Relaxed crystal structures

LiMgPtIn (F-43m), relaxed in r2SCAN+rVV10:
{"group": "F-43m", "cell": {"a": 6.425}, "sites": [["Li", "4a", 0, 0, 0], ["Mg", "4c", 0.25, 0.25, 0.25], ["Pt", "4b", 0.5, 0.5, 0.5], ["In", "4d", 0.75, 0.75, 0.75]]}

LiMgPtSn (F-43m), relaxed in r2SCAN+rVV10:
{"group": "F-43m", "cell": {"a": 6.417}, "sites": [["Li", "4a", 0, 0, 0], ["Mg", "4c", 0.25, 0.25, 0.25], ["Pt", "4b", 0.5, 0.5, 0.5], ["Sn", "4d", 0.75, 0.75, 0.75]]}

Li2PtSb (F-43m), relaxed in r2SCAN+rVV10:
{"group": "F-43m", "cell": {"a": 6.286}, "sites": [["Li", "4a", 0, 0, 0], ["Li", "4c", 0.25, 0.25, 0.25], ["Pt", "4b", 0.5, 0.5, 0.5], ["Sb", "4d", 0.75, 0.75, 0.75]]}

BaSrPtSb (F-43m), relaxed in r2SCAN+rVV10:
{"group": "F-43m", "cell": {"a": 7.854}, "sites": [["Sb", "4a", 0, 0, 0], ["Sr", "4c", 0.25, 0.25, 0.25], ["Pt", "4b", 0.5, 0.5, 0.5], ["Ba", "4d", 0.75, 0.75, 0.75]]}

BaSrPtTe (F-43m), relaxed in r2SCAN+rVV10:
{"group": "F-43m", "cell": {"a": 7.876}, "sites": [["Te", "4a", 0, 0, 0], ["Sr", "4c", 0.25, 0.25, 0.25], ["Pt", "4b", 0.5, 0.5, 0.5], ["Ba", "4d", 0.75, 0.75, 0.75]]}

BaSrPtHg (F-43m), relaxed in r2SCAN:
{"group": "F-43m", "cell": {"a": 7.786}, "sites": [["Hg", "4a", 0, 0, 0], ["Sr", "4c", 0.25, 0.25, 0.25], ["Pt", "4b", 0.5, 0.5, 0.5], ["Ba", "4d", 0.75, 0.75, 0.75]]}

Li2PtBi (F-43m), relaxed in r2SCAN+rVV10:
{"group": "F-43m", "cell": {"a": 6.475}, "sites": [["Li", "4a", 0, 0, 0], ["Li", "4c", 0.25, 0.25, 0.25], ["Pt", "4b", 0.5, 0.5, 0.5], ["Bi", "4d", 0.75, 0.75, 0.75]]}

NaLiPtSb (F-43m), relaxed in r2SCAN+rVV10:
{"group": "F-43m", "cell": {"a": 6.512}, "sites": [["Na", "4a", 0, 0, 0], ["Li", "4c", 0.25, 0.25, 0.25], ["Pt", "4b", 0.5, 0.5, 0.5], ["Sb", "4d", 0.75, 0.75, 0.75]]}

LiCaPtBi (F-43m), relaxed in r2SCAN:
{"group": "F-43m", "cell": {"a": 6.882}, "sites": [["Li", "4a", 0, 0, 0], ["Ca", "4c", 0.25, 0.25, 0.25], ["Pt", "4b", 0.5, 0.5, 0.5], ["Bi", "4d", 0.75, 0.75, 0.75]]}

RaBaPtTe (F-43m), relaxed in r2SCAN:
{"group": "F-43m", "cell": {"a": 8.211}, "sites": [["Te", "4a", 0, 0, 0], ["Ra", "4c", 0.25, 0.25, 0.25], ["Pt", "4b", 0.5, 0.5, 0.5], ["Ba", "4d", 0.75, 0.75, 0.75]]}

LiPtInPb (F-43m), relaxed in r2SCAN+rVV10:
{"group": "F-43m", "cell": {"a": 6.723}, "sites": [["Li", "4a", 0, 0, 0], ["Pb", "4c", 0.25, 0.25, 0.25], ["Pt", "4b", 0.5, 0.5, 0.5], ["In", "4d", 0.75, 0.75, 0.75]]}

Li2PtAs (F-43m), relaxed in r2SCAN+rVV10:
{"group": "F-43m", "cell": {"a": 6.003}, "sites": [["Li", "4a", 0, 0, 0], ["Li", "4c", 0.25, 0.25, 0.25], ["Pt", "4b", 0.5, 0.5, 0.5], ["As", "4d", 0.75, 0.75, 0.75]]}

Li2PtAs (F-43m), relaxed in r2SCAN:
{"group": "F-43m", "cell": {"a": 6.025}, "sites": [["Li", "4a", 0, 0, 0], ["Li", "4c", 0.25, 0.25, 0.25], ["Pt", "4b", 0.5, 0.5, 0.5], ["As", "4d", 0.75, 0.75, 0.75]]}

LiPtInSn (F-43m), relaxed in r2SCAN+rVV10:
{"group": "F-43m", "cell": {"a": 6.59}, "sites": [["Li", "4a", 0, 0, 0], ["Sn", "4c", 0.25, 0.25, 0.25], ["Pt", "4b", 0.5, 0.5, 0.5], ["In", "4d", 0.75, 0.75, 0.75]]}

LiPtInGa (F-43m), relaxed in r2SCAN:
{"group": "F-43m", "cell": {"a": 6.351}, "sites": [["Li", "4a", 0, 0, 0], ["Ga", "4c", 0.25, 0.25, 0.25], ["Pt", "4b", 0.5, 0.5, 0.5], ["In", "4d", 0.75, 0.75, 0.75]]}
